Relaxed crystal structures

Pd9Se (P4/nmm), relaxed in r2SCAN+rVV10:
{"group": "P4/nmm", "origin": 1, "cell": {"a": 3.91, "c": 20.738}, "sites": [["Pd", "2a", 0, 0, 0], ["Pd", "2c", 0, 0.5, 0.0929], ["Pd", "2c", 0, 0.5, 0.9064], ["Pd", "4f", 0, 0, 0.1864], ["Pd", "2c", 0, 0.5, 0.2818], ["Pd", "2c", 0, 0.5, 0.7214], ["Pd", "4f", 0, 0, 0.3754], ["Se", "2c", 0, 0.5, 0.4469]]}

Pd15Se2 (P-4m2), relaxed in r2SCAN+rVV10:
{"group": "P-4m2", "cell": {"a": 3.939, "c": 17.62}, "sites": [["Pd", "2g", 0, 0.5, -0.001], ["Pd", "2e", 0, 0, 0.1084], ["Pd", "2f", 0.5, 0.5, 0.1079], ["Pd", "2g", 0, 0.5, 0.2191], ["Pd", "2g", 0, 0.5, 0.7846], ["Pd", "2e", 0, 0, 0.3278], ["Pd", "2f", 0.5, 0.5, 0.3301], ["Pd", "1d", 0, 0, 0.5], ["Se", "2g", 0, 0.5, 0.4147]]}

Pd29Se4 (P-42m), relaxed in r2SCAN+rVV10:
{"group": "P-42m", "cell": {"a": 5.542, "c": 17.428}, "sites": [["Pd", "4n", 0.2506, 0.2506, -0.0011], ["Pd", "2g", 0, 0, 0.1097], ["Pd", "2h", 0.5, 0.5, 0.111], ["Pd", "4m", 0, 0.5, 0.1101], ["Pd", "4n", 0.2468, 0.2468, 0.2235], ["Pd", "4n", 0.2488, 0.2488, 0.7806], ["Pd", "2g", 0, 0, 0.338], ["Pd", "2h", 0.5, 0.5, 0.3297], ["Pd", "4m", 0, 0.5, 0.3365], ["Pd", "1c", 0, 0, 0.5], ["Se", "4n", 0.2634, 0.2634, 0.422]]}

Pd29Se4 (P4mm), relaxed in r2SCAN+rVV10:
{"group": "P4mm", "cell": {"a": 5.536, "c": 17.486}, "sites": [["Pd", "1a", 0, 0, 0.5], ["Pd", "1b", 0.5, 0.5, 0.5], ["Pd", "2c", 0.5, 0, 0.4978], ["Pd", "4d", 0.25, 0.25, 0.6089], ["Pd", "4d", 0.2499, 0.2499, 0.3888], ["Pd", "1a", 0, 0, 0.7179], ["Pd", "1b", 0.5, 0.5, 0.718], ["Pd", "2c", 0.5, 0, 0.7219], ["Pd", "1a", 0, 0, 0.275], ["Pd", "1b", 0.5, 0.5, 0.276], ["Pd", "2c", 0.5, 0, 0.2801], ["Pd", "4d", 0.2519, 0.2519, 0.8324], ["Pd", "4d", 0.2515, 0.2515, 0.1644], ["Se", "2c", 0.5, 0, 0.9212], ["Se", "1a", 0, 0, 0.0826], ["Se", "1b", 0.5, 0.5, 0.0775], ["Pd", "1a", 0, 0, 0.948]]}

Pd29Se4 (P4mm), relaxed in LDA:
{"group": "P4mm", "cell": {"a": 5.456, "c": 17.276}, "sites": [["Pd", "1a", 0, 0, 0.5], ["Pd", "1b", 0.5, 0.5, 0.5], ["Pd", "2c", 0.5, 0, 0.4983], ["Pd", "4d", 0.25, 0.25, 0.609], ["Pd", "4d", 0.25, 0.25, 0.3892], ["Pd", "1a", 0, 0, 0.7182], ["Pd", "1b", 0.5, 0.5, 0.7182], ["Pd", "2c", 0.5, 0, 0.7216], ["Pd", "1a", 0, 0, 0.276], ["Pd", "1b", 0.5, 0.5, 0.2769], ["Pd", "2c", 0.5, 0, 0.2804], ["Pd", "4d", 0.2518, 0.2518, 0.8324], ["Pd", "4d", 0.2513, 0.2513, 0.1652], ["Se", "2c", 0.5, 0, 0.9219], ["Se", "1a", 0, 0, 0.0821], ["Se", "1b", 0.5, 0.5, 0.0779], ["Pd", "1a", 0, 0, 0.9474]]}

Pd43Se6 (Cmm2), relaxed in r2SCAN+rVV10:
{"group": "Cmm2", "cell": {"a": 5.538, "b": 16.601, "c": 17.373}, "sites": [["Pd", "2a", 0, 0, 0.5], ["Pd", "4e", 0, 0.3335, 0.5001], ["Pd", "2b", 0, 0.5, 0.4976], ["Pd", "4e", 0, 0.1666, 0.4977], ["Pd", "8f", 0.2497, 0.0835, 0.6096], ["Pd", "4c", 0.25, 0.25, 0.6095], ["Pd", "8f", 0.25, 0.0835, 0.388], ["Pd", "4c", 0.25, 0.25, 0.3883], ["Pd", "2a", 0, 0, 0.719], ["Pd", "4e", 0, 0.3327, 0.7195], ["Pd", "2b", 0, 0.5, 0.7226], ["Pd", "4e", 0, 0.1677, 0.7237], ["Pd", "2a", 0, 0, 0.2743], ["Pd", "4e", 0, 0.3323, 0.2739], ["Pd", "2b", 0, 0.5, 0.279], ["Pd", "4e", 0, 0.1671, 0.2783], ["Pd", "8f", 0.2528, 0.0845, 0.8333], ["Pd", "4c", 0.25, 0.25, 0.8379], ["Pd", "8f", 0.2525, 0.0842, 0.1632], ["Pd", "4c", 0.25, 0.25, 0.1604], ["Se", "2b", 0, 0.5, 0.9227], ["Se", "4e", 0, 0.164, 0.9233], ["Se", "2a", 0, 0, 0.0825], ["Se", "4e", 0, 0.3333, 0.075], ["Pd", "2a", 0, 0, 0.9477]]}

Pd37Se6 (Amm2), relaxed in r2SCAN+rVV10:
{"group": "Amm2", "cell": {"a": 11.789, "b": 3.906, "c": 30.747}, "sites": [["Pd", "2a", 0, 0, 0.4714], ["Pd", "4c", 0.172, 0, 0.4078], ["Pd", "2b", 0.5, 0, 0.4112], ["Pd", "2a", 0, 0, 0.9058], ["Pd", "4c", 0.335, 0, 0.9106], ["Pd", "2a", 0, 0, 0.3432], ["Pd", "4c", 0.3357, 0, 0.3442], ["Pd", "4c", 0.1697, 0, 0.8456], ["Pd", "2b", 0.5, 0, 0.847], ["Pd", "4c", 0.168, 0, 0.2815], ["Pd", "2b", 0.5, 0, 0.2816], ["Pd", "2a", 0, 0, 0.7824], ["Pd", "4c", 0.3352, 0, 0.7823], ["Pd", "2a", 0, 0, 0.2202], ["Pd", "4c", 0.3346, 0, 0.2197], ["Pd", "4c", 0.1681, 0, 0.7194], ["Pd", "2b", 0.5, 0, 0.7187], ["Pd", "4c", 0.1686, 0, 0.1583], ["Pd", "2b", 0.5, 0, 0.1567], ["Pd", "2a", 0, 0, 0.6565], ["Pd", "4c", 0.3352, 0, 0.6546], ["Pd", "2a", 0, 0, 0.0948], ["Pd", "4c", 0.3334, 0, 0.0909], ["Pd", "4c", 0.169, 0, 0.5929], ["Pd", "2b", 0.5, 0, 0.5903], ["Se", "4c", 0.1625, 0, 0.9589], ["Se", "2b", 0.5, 0, 0.9592], ["Se", "2a", 0, 0, 0.548], ["Se", "4c", 0.3327, 0, 0.5425]]}

Pd31Se6 (Cmm2), relaxed in r2SCAN+rVV10:
{"group": "Cmm2", "cell": {"a": 5.548, "b": 16.605, "c": 13.467}, "sites": [["Pd", "8f", 0.2497, 0.0839, 0.5], ["Pd", "4c", 0.25, 0.25, 0.5003], ["Pd", "2a", 0, 0, 0.6419], ["Pd", "4e", 0, 0.3325, 0.6433], ["Pd", "2b", 0, 0.5, 0.6447], ["Pd", "4e", 0, 0.1675, 0.6467], ["Pd", "2a", 0, 0, 0.3543], ["Pd", "4e", 0, 0.3322, 0.3535], ["Pd", "2b", 0, 0.5, 0.3592], ["Pd", "4e", 0, 0.1673, 0.3574], ["Pd", "8f", 0.2529, 0.0846, 0.7877], ["Pd", "4c", 0.25, 0.25, 0.7943], ["Pd", "8f", 0.2527, 0.0842, 0.2112], ["Pd", "4c", 0.25, 0.25, 0.2066], ["Se", "2b", 0, 0.5, 0.903], ["Se", "4e", 0, 0.1639, 0.9042], ["Se", "2a", 0, 0, 0.1075], ["Se", "4e", 0, 0.3337, 0.0971], ["Pd", "2a", 0, 0, 0.9336]]}

Pd33Se4 (Amm2), relaxed in r2SCAN+rVV10:
{"group": "Amm2", "cell": {"a": 7.82, "b": 3.916, "c": 38.792}, "sites": [["Pd", "2a", 0, 0, 0.477], ["Pd", "4c", 0.2572, 0, 0.4256], ["Pd", "2a", 0, 0, 0.9243], ["Pd", "2b", 0.5, 0, 0.9271], ["Pd", "2a", 0, 0, 0.3742], ["Pd", "2b", 0.5, 0, 0.3743], ["Pd", "4c", 0.2523, 0, 0.8757], ["Pd", "4c", 0.2501, 0, 0.325], ["Pd", "2a", 0, 0, 0.825], ["Pd", "2b", 0.5, 0, 0.8245], ["Pd", "2a", 0, 0, 0.2754], ["Pd", "2b", 0.5, 0, 0.2753], ["Pd", "4c", 0.2497, 0, 0.7749], ["Pd", "4c", 0.2498, 0, 0.2252], ["Pd", "2a", 0, 0, 0.7257], ["Pd", "2b", 0.5, 0, 0.7258], ["Pd", "2a", 0, 0, 0.1756], ["Pd", "2b", 0.5, 0, 0.1758], ["Pd", "4c", 0.2504, 0, 0.6758], ["Pd", "4c", 0.2516, 0, 0.1266], ["Pd", "2a", 0, 0, 0.6249], ["Pd", "2b", 0.5, 0, 0.6245], ["Pd", "2a", 0, 0, 0.0755], ["Pd", "2b", 0.5, 0, 0.0736], ["Pd", "4c", 0.2526, 0, 0.5746], ["Se", "4c", 0.2441, 0, 0.966], ["Se", "2a", 0, 0, 0.5381], ["Se", "2b", 0.5, 0, 0.5352]]}

Pd33Se4 (P4/mmm), relaxed in r2SCAN+rVV10:
{"group": "P4/mmm", "cell": {"a": 3.93, "c": 36.729}, "sites": [["Pd", "1a", 0, 0, 0], ["Se", "1c", 0.5, 0.5, 0], ["Pd", "4i", 0, 0.5, 0.0532], ["Pd", "2g", 0, 0, 0.1066], ["Pd", "2h", 0.5, 0.5, 0.1052], ["Pd", "4i", 0, 0.5, 0.1599], ["Se", "2g", 0, 0, 0.2024], ["Pd", "4i", 0, 0.5, 0.2449], ["Pd", "2g", 0, 0, 0.298], ["Pd", "2h", 0.5, 0.5, 0.3], ["Pd", "4i", 0, 0.5, 0.3512], ["Pd", "2g", 0, 0, 0.4045], ["Pd", "2h", 0.5, 0.5, 0.4024], ["Pd", "4i", 0, 0.5, 0.4575], ["Se", "1b", 0, 0, 0.5]]}

Pd33Se4 (R3), relaxed in r2SCAN+rVV10:
{"group": "R3", "cell": {"a": 16.851, "c": 6.791}, "sites": [["Se", "3a", 0, 0, 0], ["Se", "9b", 0.1617, 0.3993, 0.03], ["Pd", "9b", 0.0276, 0.7304, 0.0544], ["Pd", "9b", 0.0527, 0.4629, 0.0503], ["Pd", "9b", 0.0825, 0.19, 0.0491], ["Pd", "9b", 0.1362, 0.6526, 0.0543], ["Pd", "9b", 0.1883, 0.1076, 0.0473], ["Pd", "9b", 0.2436, 0.5709, 0.0468], ["Pd", "9b", 0.2966, 0.0252, 0.0519], ["Pd", "9b", 0.3775, 0.216, 0.0535], ["Pd", "9b", 0.4564, 0.4041, 0.0555], ["Pd", "9b", 0.4866, 0.1346, 0.0488], ["Pd", "9b", 0.5662, 0.3245, 0.0478]]}

Pd33Se4 (Cmmm), relaxed in r2SCAN+rVV10:
{"group": "Cmmm", "cell": {"a": 39.867, "b": 3.892, "c": 7.863}, "sites": [["Pd", "2a", 0, 0, 0], ["Se", "8o", 0.0412, 0, 0.2485], ["Pd", "4g", 0.0788, 0, 0], ["Pd", "4h", 0.0799, 0, 0.5], ["Pd", "8o", 0.4213, 0, 0.2519], ["Pd", "8o", 0.1278, 0, 0.2482], ["Pd", "4g", 0.3706, 0, 0], ["Pd", "4h", 0.3702, 0, 0.5], ["Pd", "4g", 0.1773, 0, 0], ["Pd", "4h", 0.177, 0, 0.5], ["Pd", "8o", 0.3224, 0, 0.2496], ["Pd", "8o", 0.2261, 0, 0.2502], ["Pd", "4g", 0.2745, 0, 0], ["Pd", "4h", 0.2746, 0, 0.5]]}
